Relaxed structures from a DFT study of gaseous GaF; name: gallium monofluoride

They can include metastable forms and fragments. An ion may have rearranged or come apart. Learned potentials proposed many of the starting structures.

The neutral form of GaF (1 F and 1 Ga atoms, singlet), relaxed in ωB97X-D3(BJ):
2
pbc="F F F"
Ga 0.072 0.766 -0.457
F -0.072 -0.766 0.457

The cation of GaF (1 F and 1 Ga atoms, charge +1, doublet), relaxed in ωB97X-D3(BJ):
2
pbc="F F F"
Ga 0.056 0.733 -0.434
F -0.056 -0.733 0.434
